Relaxed surfaces of Sb4Se3S3 (Pmc21)

Miller indices refer to the conventional cell with roughly a = 4.0 Å, b = 11.5 Å, c = 12.0 Å. A slab's termination, or an adsorbate's site, needn't be the most stable one. Unless it was free, the lattice is the bulk crystal's, which may come from another functional.

A (001) slab (6 S, 8 Sb and 6 Se atoms), relaxed in r2SCAN+rVV10 with the first 7 atoms held:
20
Lattice="3.913 0 0 0 11.4071 0 0 0 24.983" pbc="T T F"
S 1.957 2.245 10.949
Sb 1.957 9.014 11.29
Se 0 10.848 12.038
S 1.957 5.081 12.945
Sb 0 3.351 13.608
S 0 7.872 13.898
Se 1.957 1.406 14.688
S 1.957 6.32 7.14
Sb 0 7.974 7.846
S 0 3.479 8.007
Se 1.957 10.023 8.901
Sb 1.957 4.674 9.108
Sb 0 0.981 9.871
Se 0 7.048 10.234
Sb 1.957 6.571 14.967
Sb 0 10.252 15.732
Se 0 4.372 15.99
S 1.957 9.103 16.859
Sb 1.957 2.297 17.09
Se 0 0.539 17.881

A (013) slab (18 S, 24 Sb and 18 Se atoms), relaxed in r2SCAN+rVV10 with the first 28 atoms held:
60
Lattice="3.913 0 0 0 36.1372 0 0 0 27.7009" pbc="T T F"
Sb 1.957 21.568 11.639
Sb 0 8.047 11.679
Se 0 19.591 11.758
Sb 1.957 4.368 11.933
Sb 0 15.384 11.989
S 1.957 0.111 12.238
Sb 1.957 11.867 12.233
Sb 0 34.397 12.309
Se 1.957 32.209 12.708
Sb 0 29.605 12.863
S 1.957 8.869 13.101
Se 0 5.864 13.231
S 1.957 28.088 13.491
Se 1.957 16.878 13.636
Se 0 13.666 13.935
S 0 2.448 14.037
S 0 21.811 14.476
S 1.957 24.76 14.47
Sb 1.957 0.901 14.643
Se 0 34.576 14.899
Sb 0 18.849 15.344
Sb 1.957 32.37 15.304
Se 0 30.393 15.423
Sb 1.957 15.17 15.598
Sb 0 26.186 15.654
S 1.957 10.914 15.903
Sb 1.957 22.669 15.898
Sb 0 9.062 15.974
S 1.957 2.917 7.225
S 0 35.95 7.384
Sb 0 4.357 8.38
Sb 1.957 0.825 8.599
S 1.957 25.497 8.593
Sb 0 23.663 8.729
Se 1.957 21.457 9.055
Sb 0 18.798 9.26
S 1.957 17.247 9.646
Se 1.957 6.001 9.929
Se 0 2.782 10.389
S 0 27.906 10.387
S 0 10.966 10.836
S 1.957 13.955 10.825
Sb 1.957 26.354 10.963
Se 0 23.791 11.295
Se 1.957 6.851 16.337
Sb 0 4.168 16.574
S 1.957 19.742 16.733
Se 0 16.691 16.886
S 1.957 2.637 17.16
Se 1.957 27.757 17.216
Se 0 24.557 17.664
S 0 13.302 17.802
Sb 1.957 11.758 18.24
Se 0 9.205 18.552
Sb 1.957 6.98 18.904
Sb 0 29.805 18.928
Se 0 5.014 19.106
Sb 1.957 26.185 19.236
S 1.957 30.934 20.035
Se 0 27.705 20.536

A (012) slab (12 S, 16 Sb and 12 Se atoms), relaxed in r2SCAN+rVV10 with the first 19 atoms held:
40
Lattice="3.913 0 0 0 25.5987 0 0 0 26.9737" pbc="T T F"
Sb 0 16.827 11.834
Sb 0 21.649 11.972
Se 1.957 19.426 12.053
S 1.957 15.236 12.238
S 1.957 23.492 12.166
S 0 8.882 12.314
Sb 1.957 2.149 12.474
Sb 0 5.827 12.749
S 1.957 11.802 12.73
Sb 1.957 9.528 13.845
Se 0 3.445 13.972
Sb 0 13.044 14.106
S 1.957 6.437 14.274
S 0 25.547 14.281
Se 0 17.241 14.48
Sb 1.957 19.215 14.645
Se 0 21.456 14.56
Sb 1.957 23.929 14.66
Se 0 11.065 15.786
S 0 23.885 7.333
S 1.957 1.387 7.608
Sb 1.957 24.721 8.677
Sb 0 2.649 8.955
Se 0 0.804 10.72
Se 1.957 4.054 10.726
Se 1.957 14.304 15.892
Sb 0 1.25 17.06
Sb 0 6.141 17.125
Se 1.957 3.923 17.194
S 1.957 8.014 17.317
S 1.957 25.249 17.413
Sb 1.957 12.389 17.626
Sb 0 16.047 17.882
Se 0 13.733 19.125
S 1.957 16.991 19.155
S 0 10.148 19.508
Se 0 1.732 19.683
Se 0 5.953 19.701
Sb 1.957 8.557 19.735
Sb 1.957 3.711 19.761
